Relaxed structures: Pm-3m PrCd(110) on Pm-3m TiRe(110)

2 cells of PrCd(110) on 3 of TiRe(110), with [1-10] along [1-11]; the film is strained by −1.5% and −1.5% in the plane and +1.8% along its normal. The learned potential PET-MAD placed the film on the substrate, for up to three pairs of terminations. DFT then relaxed up to 6 Å on each side of the interface, with the rest of the substrate held and the rest of the film rigid, and the same atoms of each slab alone.

The interface (10 Cd, 10 Pr, 18 Re and 18 Ti atoms), relaxed in r2SCAN+rVV10:
56
Lattice="3.0969 4.3797 0 -6.1938 4.3797 0 0 0 38.4" pbc="T T F"
Ti 0.002 2.188 6.827
Ti -3.095 6.567 6.827
Ti 0.002 6.567 6.827
Re -4.645 4.374 6.907
Re -1.548 4.374 6.907
Re 1.549 4.374 6.907
Re -1.547 2.188 8.962
Ti -6.192 4.378 9.024
Ti -3.095 4.378 9.024
Ti 0.002 4.378 9.024
Re -4.644 6.568 8.962
Re -1.547 6.568 8.962
Ti -0.001 2.19 11.172
Re -4.645 4.379 11.182
Re -1.548 4.379 11.182
Re 1.549 4.379 11.182
Ti -3.098 6.569 11.172
Ti -0.001 6.569 11.172
Ti 0 0 13.368
Re -1.543 2.188 13.358
Re 1.549 2.19 13.357
Ti -3.094 4.381 13.358
Ti -0.003 4.38 13.357
Re -1.553 6.573 13.358
Ti -3.094 2.194 15.532
Ti -0.002 2.209 15.563
Re -4.638 4.382 15.559
Re -1.547 4.382 15.559
Re 1.545 4.379 15.558
Ti -3.092 6.547 15.562
Ti -3.096 8.742 17.582
Ti -3.124 4.322 17.67
Ti 0.035 4.472 17.659
Re -1.443 2.198 17.778
Re -1.614 6.573 17.782
Re 1.535 2.174 17.871
Cd -3.111 5.738 20.235
Pr -3.052 2.289 20.315
Cd 0.108 3.255 20.258
Pr 0.051 0.124 20.485
Pr -1.484 4.546 23.009
Pr 1.607 2.348 23.118
Cd -1.484 1.284 23.25
Cd -4.565 3.432 23.26
Pr 0.049 0.134 25.897
Pr -3.048 2.324 25.897
Cd 0.049 3.419 25.897
Cd -3.048 5.609 25.897
Pr 1.601 2.323 28.611
Pr -1.496 4.513 28.611
Cd -1.495 1.229 28.96
Cd -4.592 3.419 28.96
Cd 0.058 3.423 31.322
Cd -3.039 5.613 31.322
Pr 0.056 0.138 31.663
Pr -3.041 2.327 31.663

The strained slab of Pm-3m PrCd(110) alone (10 Cd and 10 Pr atoms), relaxed in r2SCAN+rVV10:
20
Lattice="3.0969 4.3797 0 -6.1938 4.3797 0 0 0 25.6" pbc="T T F"
Cd 0.459 3.788 7.322
Cd -2.638 5.977 7.322
Pr -2.638 2.693 7.389
Pr -5.735 4.883 7.389
Pr -1.09 4.881 10.018
Pr -4.187 7.071 10.018
Cd -1.09 1.597 10.065
Cd -4.187 3.787 10.065
Pr -2.64 2.69 12.796
Cd 0.456 3.785 12.796
Pr -5.737 4.88 12.796
Cd -2.64 5.975 12.796
Pr -1.088 4.879 15.51
Pr -4.185 7.069 15.51
Cd -1.087 1.595 15.858
Cd -4.184 3.785 15.858
Cd 0.465 3.789 18.221
Cd -2.631 5.979 18.221
Pr -2.634 2.693 18.561
Pr -5.73 4.883 18.561
